Relaxed surfaces of Ti9GeO20 (C2/m)

Miller indices refer to the conventional cell with roughly a = 13.5 Å, b = 6.5 Å, c = 7.1 Å, beta = 94.4°. A slab's termination, or an adsorbate's site, needn't be the most stable one. Unless it was free, the lattice is the bulk crystal's, which may come from another functional.

A (10-1) slab (4 Ge, 80 O and 36 Ti atoms), relaxed in r2SCAN:
120
Lattice="6.4749 0 0 0 14.7438 0 0 0 27.0254" pbc="T T F"
O 0 1.469 7.287
O 0 4.442 7.27
O 0 7.372 7.252
O 0 10.312 7.298
O 0 13.26 7.291
Ti 0 2.945 8.31
Ti 0 5.919 8.321
Ti 0 8.834 8.323
Ti 0 11.806 8.374
Ti 0 14.718 8.368
O 2.02 0.004 8.456
O 4.454 0.004 8.456
O 2.016 2.974 8.474
O 4.459 2.974 8.474
O 2.039 5.966 8.484
O 4.436 5.966 8.484
O 2.039 8.774 8.481
O 4.436 8.774 8.481
O 2.019 11.769 8.461
O 4.456 11.769 8.461
Ti 3.237 1.473 8.82
Ti 3.237 4.42 8.839
Ge 3.237 7.371 8.822
Ti 3.237 10.323 8.82
Ti 3.237 13.27 8.811
O 0 1.487 9.823
O 0 4.433 9.823
O 0 7.37 9.834
O 0 10.305 9.832
O 0 13.267 9.825
O 3.237 1.465 10.6
O 3.237 4.418 10.621
O 3.237 7.373 10.621
O 3.237 10.334 10.602
O 3.237 13.269 10.587
Ti 0 1.479 11.62
Ti 0 4.427 11.618
Ti 0 7.372 11.631
Ti 0 10.321 11.63
Ge 0 13.269 11.662
O 1.278 2.93 11.84
O 5.197 2.93 11.84
O 1.253 11.859 11.844
O 5.222 11.859 11.844
O 1.252 14.683 11.841
O 5.223 14.683 11.841
O 1.272 5.892 11.851
O 5.203 5.892 11.851
O 1.271 8.867 11.851
O 5.204 8.867 11.851
Ti 3.237 5.924 12.013
Ti 3.237 8.836 12.002
Ti 3.237 11.803 12.043
Ti 3.237 14.727 12.02
Ti 3.237 2.954 12.069
O 3.237 1.456 13.163
O 3.237 4.423 13.2
O 3.237 7.377 13.16
O 3.237 10.331 13.155
O 3.237 13.277 13.168
O 0 13.271 13.826
O 0 1.494 13.862
O 0 4.417 13.857
O 0 7.362 13.87
O 0 10.317 13.866
Ti 0 2.966 15.005
Ti 0 5.891 14.982
Ti 0 8.858 15.024
Ti 0 11.77 15.012
Ti 0 14.74 14.957
O 1.96 0.02 15.185
O 4.515 0.02 15.185
O 1.986 3.011 15.185
O 4.489 3.011 15.185
O 1.984 5.834 15.182
O 4.491 5.834 15.182
O 1.967 8.827 15.174
O 4.508 8.827 15.174
O 1.966 11.802 15.175
O 4.509 11.802 15.175
Ti 3.237 1.471 15.405
Ge 3.237 4.425 15.363
Ti 3.237 7.373 15.395
Ti 3.237 10.322 15.394
Ti 3.237 13.267 15.408
O 0 1.485 16.425
O 0 4.424 16.439
O 0 7.36 16.423
O 0 10.321 16.405
O 0 13.276 16.404
O 3.237 1.463 17.203
O 3.237 4.427 17.201
O 3.237 7.389 17.193
O 3.237 10.324 17.192
O 3.237 13.26 17.202
Ti 0 1.477 18.205
Ti 0 4.424 18.215
Ti 0 7.371 18.205
Ge 0 10.323 18.204
Ti 0 13.273 18.186
O 1.199 8.92 18.544
O 5.276 8.92 18.544
O 1.199 11.728 18.541
O 5.276 11.728 18.541
O 1.217 2.946 18.569
O 5.258 2.946 18.569
O 1.218 5.924 18.564
O 5.257 5.924 18.564
O 1.222 14.72 18.551
O 5.253 14.72 18.551
Ti 3.237 0.005 18.715
Ti 3.237 2.976 18.657
Ti 3.237 5.888 18.651
Ti 3.237 8.859 18.703
Ti 3.237 11.774 18.704
O 3.237 1.481 19.739
O 3.237 4.433 19.735
O 3.237 7.382 19.727
O 3.237 10.322 19.773
O 3.237 13.252 19.755

A (010) slab (4 Ge, 80 O and 36 Ti atoms), relaxed in r2SCAN:
120
Lattice="7.1137 0 0 -1.0037 13.4182 0 0 0 26.9424" pbc="T T F"
O 0 0 7.203
O 1.216 2.702 7.192
O 4.894 10.716 7.192
O 2.467 5.43 7.313
O 3.643 7.988 7.313
Ti 1.823 4.057 8.243
Ti 4.287 9.361 8.243
Ti 0.595 1.36 8.25
Ti 5.515 12.058 8.25
O 2.445 0.511 8.406
O 5.883 2.177 8.422
O 3.654 3.186 8.444
O -0.036 4.874 8.41
O 6.146 8.545 8.41
O 2.456 10.233 8.444
O 0.227 11.242 8.422
O 3.665 12.907 8.406
O 4.842 5.894 8.509
Ge 3.055 6.709 8.471
O 1.268 7.524 8.509
Ti 4.165 1.332 8.775
Ti 5.352 4.035 8.797
Ti -0.502 6.709 8.793
Ti 0.758 9.383 8.797
Ti 1.945 12.086 8.775
O 0 0 9.756
O 1.222 2.704 9.758
O 2.466 5.433 9.807
O 3.644 7.986 9.807
O 4.888 10.714 9.758
O 4.144 1.281 10.573
O 5.392 4.001 10.581
O -0.502 6.709 10.584
O 0.718 9.417 10.581
O 1.966 12.138 10.573
Ti 0 0 11.558
Ti 1.264 2.673 11.555
Ti 2.461 5.38 11.644
Ti 3.649 8.038 11.644
Ti 4.846 10.745 11.555
O 1.81 0.798 11.776
O 6.586 1.863 11.794
O 3.005 3.5 11.807
O 0.683 4.553 11.816
O 4.22 6.175 11.828
O 1.89 7.243 11.828
O 5.427 8.865 11.816
O 3.105 9.919 11.807
O -0.476 11.555 11.794
O 4.3 12.62 11.776
Ge 3.557 0 11.894
Ti 4.806 2.667 12.037
Ti 6.029 5.357 12.003
Ti 0.081 8.062 12.003
Ti 1.304 10.751 12.037
O 4.152 1.29 13.086
O 5.397 4.013 13.142
O -0.502 6.709 13.136
O 0.713 9.405 13.142
O 1.958 12.128 13.086
O 0 0 13.806
O 1.215 2.696 13.8
O 4.895 10.722 13.8
O 2.46 5.419 13.856
O 3.65 7.999 13.856
Ti 0.583 1.352 14.94
Ti 1.806 4.042 14.905
Ti 4.304 9.376 14.905
Ti 5.527 12.066 14.94
Ge 3.055 6.709 15.048
O 2.392 0.534 15.115
O 5.929 2.156 15.127
O 3.607 3.209 15.136
O 0.026 4.846 15.148
O 6.084 8.572 15.148
O 2.503 10.209 15.136
O 0.181 11.262 15.127
O 3.718 12.884 15.115
O 4.802 5.911 15.167
O 1.308 7.507 15.167
Ti 4.151 1.329 15.299
Ti 1.959 12.089 15.299
Ti 5.347 4.036 15.388
Ti -0.502 6.709 15.384
Ti 0.763 9.382 15.388
O 0 0 16.358
O 1.22 2.708 16.361
O 2.467 5.429 16.369
O 3.642 7.99 16.369
O 4.89 10.71 16.361
O 4.146 1.277 17.135
O 1.964 12.142 17.135
O 5.39 4.005 17.184
O -0.502 6.709 17.186
O 0.72 9.413 17.184
Ti 0 0 18.149
Ti 1.26 2.674 18.145
Ti 4.85 10.744 18.145
Ti 2.447 5.377 18.168
Ti 3.663 8.041 18.168
O 1.77 0.815 18.434
O 4.34 12.603 18.434
Ge 3.557 0 18.471
O 6.648 1.835 18.533
O 2.958 3.523 18.498
O 0.729 4.532 18.521
O 4.167 6.198 18.536
O 1.943 7.22 18.536
O 5.381 8.886 18.521
O 3.152 9.895 18.498
O -0.538 11.583 18.533
Ti 4.789 2.652 18.699
Ti 6.016 5.349 18.692
Ti 0.093 8.069 18.692
Ti 1.321 10.766 18.699
O 4.145 1.279 19.63
O 1.965 12.139 19.63
O -0.502 6.709 19.74
O 5.396 4.007 19.75
O 0.714 9.411 19.75
